Relaxed surfaces of ClTe2SCu4 (I-42m)

Miller indices refer to the conventional cell with roughly a = 5.4 Å, c = 11.8 Å. A slab's termination, or an adsorbate's site, needn't be the most stable one. Unless it was free, the lattice is the bulk crystal's, which may come from another functional.

A (112) slab (3 Cl, 12 Cu, 3 S and 6 Te atoms), relaxed in r2SCAN with the first 8 atoms held:
24
Lattice="7.1223 0 0 0 7.5227 0 0 0 21.6375" pbc="T T F"
S 5.136 0 10.324
Te 1.575 1.881 10.324
Cl 5.136 3.761 10.324
Te 1.575 5.642 10.324
Cu 6.279 1.759 11.035
Cu 6.279 5.763 11.035
Cu 3.064 0 11.108
Cu 2.936 3.761 11.313
S 6.881 3.761 7.095
Cl 6.867 0 7.198
Te 3.246 1.882 7.375
Te 3.246 5.641 7.375
Cu 0.771 1.987 7.875
Cu 4.835 3.761 7.878
Cu 0.771 5.536 7.875
Cu 4.744 0 8.125
Cu 0.698 0 12.07
Cu 4.436 1.902 13.175
Cu 4.436 5.62 13.175
Cu 1.205 3.761 13.26
Cl 3.239 0 13.513
S 3.371 3.761 13.548
Te 6.859 1.796 13.629
Te 6.859 5.727 13.629

A (112) slab (3 Cl, 12 Cu, 3 S and 6 Te atoms), relaxed in r2SCAN with the first 12 atoms held:
24
Lattice="7.1223 0 0 0 7.5227 0 0 0 21.6375" pbc="T T F"
S 6.881 3.761 5.845
Cl 6.867 0 5.948
Te 3.246 1.882 6.125
Te 3.246 5.641 6.125
Cu 0.771 1.987 6.625
Cu 4.835 3.761 6.628
Cu 0.771 5.536 6.625
Cu 4.744 0 6.875
S 5.136 0 9.074
Te 1.575 1.881 9.074
Cl 5.136 3.761 9.074
Te 1.575 5.642 9.074
Cu 6.138 1.797 9.949
Cu 6.138 5.726 9.949
Cu 3.11 0 10.015
Cu 2.982 3.761 10.156
Cu 0.634 0 10.746
Cu 4.433 1.912 12.021
Cu 1.191 3.761 12.021
Cu 4.433 5.61 12.021
Cl 3.24 0 12.365
Te 6.874 1.777 12.428
S 3.35 3.761 12.388
Te 6.874 5.746 12.428

A (112) slab with H added as an adsorbate (3 Cl, 12 Cu, 1 H, 3 S and 6 Te atoms), relaxed in r2SCAN with the first 12 atoms held:
25
Lattice="7.1223 0 0 0 7.5227 0 0 0 21.6375" pbc="T T F"
Te 6.859 1.796 6.759
S 3.371 3.761 6.84
Te 6.859 5.727 6.759
Cl 3.239 0 6.874
Cu 1.205 3.761 7.128
Cu 4.436 1.902 7.212
Cu 4.436 5.62 7.212
Cu 0.698 0 8.318
Cu 2.936 3.761 9.074
Cu 3.064 0 9.28
Cu 6.279 1.759 9.353
Cu 6.279 5.763 9.353
S 5.127 0 10.126
Cl 5.179 3.761 10.115
Te 1.604 1.892 10.171
Te 1.604 5.631 10.171
Cu 4.786 0 12.327
Cu 4.774 3.761 12.501
Cu 0.947 1.877 12.631
Cu 0.947 5.646 12.631
Te 3.353 1.852 13.243
S 6.937 3.761 13.159
Te 3.353 5.671 13.243
Cl 6.91 0 13.339
H 6.846 3.761 14.502

A (112) slab with O2H added as an adsorbate (3 Cl, 12 Cu, 1 H, 2 O, 3 S and 6 Te atoms), relaxed in r2SCAN with the first 12 atoms held:
27
Lattice="7.1223 0 0 0 7.5227 0 0 0 21.6375" pbc="T T F"
Te 6.859 1.796 6.759
S 3.371 3.761 6.84
Te 6.859 5.727 6.759
Cl 3.239 0 6.874
Cu 1.205 3.761 7.128
Cu 4.436 1.902 7.212
Cu 4.436 5.62 7.212
Cu 0.698 0 8.318
Cu 2.936 3.761 9.074
Cu 3.064 0 9.28
Cu 6.279 1.759 9.353
Cu 6.279 5.763 9.353
S 5.13 0.005 10.141
Cl 5.211 3.754 10.116
Te 1.596 1.887 10.184
Te 1.62 5.621 10.208
Cu 5 7.405 12.361
Cu 5.108 3.884 12.567
Cu 1.13 1.965 12.73
Cu 1.025 5.509 12.689
Te 3.625 1.867 13.168
Te 3.475 5.639 13.266
Cl 7.118 7.509 13.286
S 0.002 3.714 13.421
O 3.898 2.014 15.169
H 5.708 2.563 15.353
O 5.253 1.714 15.512
